Relaxed structures from a DFT study of the aqueous cleavage of the Si-Si bond of SiF-Si under the dimer of a nine-atom cage cut from Si(100) and capped with H (a cluster model of silicon) by HF2⁻; 3 further explicit waters

They can include metastable forms and fragments. Learned potentials proposed many of the starting structures.

The reactants' complex (3 F, 20 H, 3 O and 9 Si atoms, charge -1, singlet), relaxed in B3LYP-D4 in a continuum of water:
35
pbc="F F F"
F 1.245 2.019 -1.538
Si 0.225 0.716 -1.46
Si 1.045 -1.002 -0.082
Si -0.991 -2.061 0.433
Si -2.236 -0.22 1.195
Si -1.902 1.302 -0.57
Si -3.411 0.619 -2.242
Si -2.267 -1.22 -3.151
Si -1.992 -2.898 -1.525
Si -0.186 -0.212 -3.582
F 0.625 2.451 2.579
F 0.994 0.76 4.067
O 2.645 2.836 0.888
O 4.524 0.904 1.654
O 3.201 -0.648 3.605
H 1.658 -0.459 1.156
H 2.028 -1.872 -0.78
H -0.84 -3.148 1.439
H -1.687 0.283 2.482
H -3.68 -0.526 1.38
H -2.002 2.736 -0.188
H -3.587 1.665 -3.286
H -4.746 0.276 -1.681
H -2.903 -1.781 -4.375
H -1.152 -3.992 -2.089
H -3.323 -3.474 -1.184
H -0.332 0.851 -4.613
H 0.88 -1.159 -4.002
H 4.06 0.356 2.325
H 1.882 2.701 1.5
H 2.287 2.641 0.006
H 2.918 -1.467 3.172
H 3.856 1.569 1.37
H 2.362 -0.153 3.778
H 0.804 1.605 3.319

The products' complex (3 F, 20 H, 3 O and 9 Si atoms, charge -1, singlet), relaxed in B3LYP-D4 in a continuum of water:
35
pbc="F F F"
F 1.662 0.853 -2.254
Si 0.958 0.824 -0.755
Si 1.247 -0.838 0.888
Si -0.037 0.057 2.658
Si -0.04 2.388 2.338
Si -0.405 2.577 0.022
Si -2.664 2.112 -0.375
Si -3.284 -0.006 0.444
Si -2.294 -0.564 2.504
Si -2.889 -1.765 -1.061
F -0.392 -0.059 -1.467
F 2.408 1.662 -0.139
O 0.783 -2.258 -2.857
O 4.592 0.193 -0.911
O 3.404 -2.142 -1.843
H 0.745 -2.193 0.534
H 2.653 -0.976 1.361
H 0.471 -0.337 4.005
H 1.269 2.992 2.717
H -1.093 3.043 3.164
H -0.021 3.928 -0.48
H -2.98 2.165 -1.831
H -3.532 3.127 0.291
H -4.761 0.026 0.675
H -2.454 -2.032 2.716
H -3.042 0.117 3.6
H -4.025 -2.725 -0.947
H -2.831 -1.316 -2.475
H 3.88 0.807 -0.632
H -1.653 -2.513 -0.728
H 0.288 -1.542 -2.421
H 1.692 -2.186 -2.49
H 5.049 0.65 -1.634
H 3.484 -2.763 -1.103
H 3.811 -1.305 -1.512

An intermediate (3 F, 20 H, 3 O and 9 Si atoms, charge -1, singlet), relaxed in B3LYP-D4 in a continuum of water:
35
pbc="F F F"
F 1.531 1.594 -0.458
Si 0.493 0.33 -0.013
Si 2.424 -0.927 0.818
Si 1.778 -3.188 0.803
Si 0.997 -3.285 -1.406
Si -0.346 -1.36 -1.472
Si -2.334 -1.974 -0.373
Si -1.686 -1.899 1.882
Si -0.04 -3.535 2.246
Si -0.679 0.226 2.036
F 0.846 4.911 -2.68
F -0.825 1.422 -0.71
O -1.523 3.815 0.346
O -0.562 2.504 -3.252
O 1.035 4.312 -0.357
H 3.617 -0.855 -0.088
H 2.94 -0.535 2.169
H 2.851 -4.186 1.09
H 0.234 -4.519 -1.746
H 2.146 -3.195 -2.353
H -0.622 -0.876 -2.855
H -3.413 -0.975 -0.621
H -2.857 -3.31 -0.78
H -2.818 -2.088 2.836
H -0.62 -4.894 2.04
H 0.416 -3.466 3.664
H -1.738 1.261 2.217
H 0.214 0.294 3.228
H -1.403 2.894 0.023
H -1.7 3.725 1.295
H 0.102 4.255 -0.016
H -0.087 3.345 -3.12
H -0.643 2.124 -2.355
H 0.939 4.675 -1.682
H 1.334 3.379 -0.353

An intermediate (3 F, 20 H, 3 O and 9 Si atoms, charge -1, singlet), relaxed in B3LYP-D4 in a continuum of water:
35
pbc="F F F"
F 1.503 -1.995 2.49
Si 0.959 -1.33 1.082
Si 2.747 -1.603 -0.432
Si 3.613 0.592 -0.495
Si 3.001 1.446 1.613
Si 0.701 0.931 1.709
Si -0.322 2.468 0.26
Si 0.291 1.941 -1.939
Si 2.63 1.991 -2.108
Si -0.628 -0.214 -2.232
F -4.263 -2.821 -0.769
F -0.368 -2.258 0.863
O -3.072 -2.815 1.746
O -3.722 -0.507 -1.039
O -3.192 -0.058 1.586
H 3.764 -2.493 0.201
H 2.371 -2.182 -1.743
H 5.094 0.546 -0.667
H 3.753 0.771 2.708
H 3.246 2.91 1.713
H 0.178 0.979 3.104
H 0.109 3.815 0.737
H -1.803 2.413 0.416
H -0.249 3.025 -2.821
H 3.039 1.514 -3.462
H 3.251 3.339 -1.932
H 0.309 -0.716 -3.32
H 0.214 -0.711 -1.051
H -2.841 -0.43 -1.515
H -2.123 -2.857 1.542
H -3.511 -2.961 0.881
H -3.538 -0.216 -0.105
H -4.028 -1.81 -0.922
H -3.199 -1.024 1.792
H -3.914 0.323 2.108

An intermediate (3 F, 20 H, 3 O and 9 Si atoms, charge -1, singlet), relaxed in B3LYP-D4 in a continuum of water:
35
pbc="F F F"
F 0.034 -0.204 4.24
Si 0.433 -0.052 2.574
Si 1.577 -2.092 2.372
Si 0.13 -3.137 0.833
Si -1.994 -2.492 1.61
Si -1.785 -0.153 1.805
Si -1.962 0.741 -0.353
Si -1.287 -0.757 -2.036
Si 0.429 -2.187 -1.308
Si -0.602 0.452 -3.956
F 0.966 0.17 0.81
F 1.165 1.415 2.875
O 1.999 2.198 -0.298
O 0.823 3.774 1.368
O 1.565 2.603 -2.743
H 1.68 -2.882 3.633
H 2.949 -1.961 1.804
H 0.287 -4.621 0.782
H -3.096 -2.918 0.702
H -2.265 -3.103 2.945
H -2.786 0.386 2.774
H -3.388 1.114 -0.614
H -1.197 2.02 -0.432
H -2.459 -1.697 -2.133
H 0.482 -3.327 -2.278
H 1.769 -1.539 -1.394
H -0.433 -0.724 -4.911
H -1.984 0.895 -4.423
H 0.787 3.094 2.068
H -0.103 3.931 1.122
H 1.788 2.332 -1.315
H 1.609 1.335 0.045
H 1.539 2.919 0.26
H 0.933 1.94 -3.184
H 2.395 2.528 -3.242
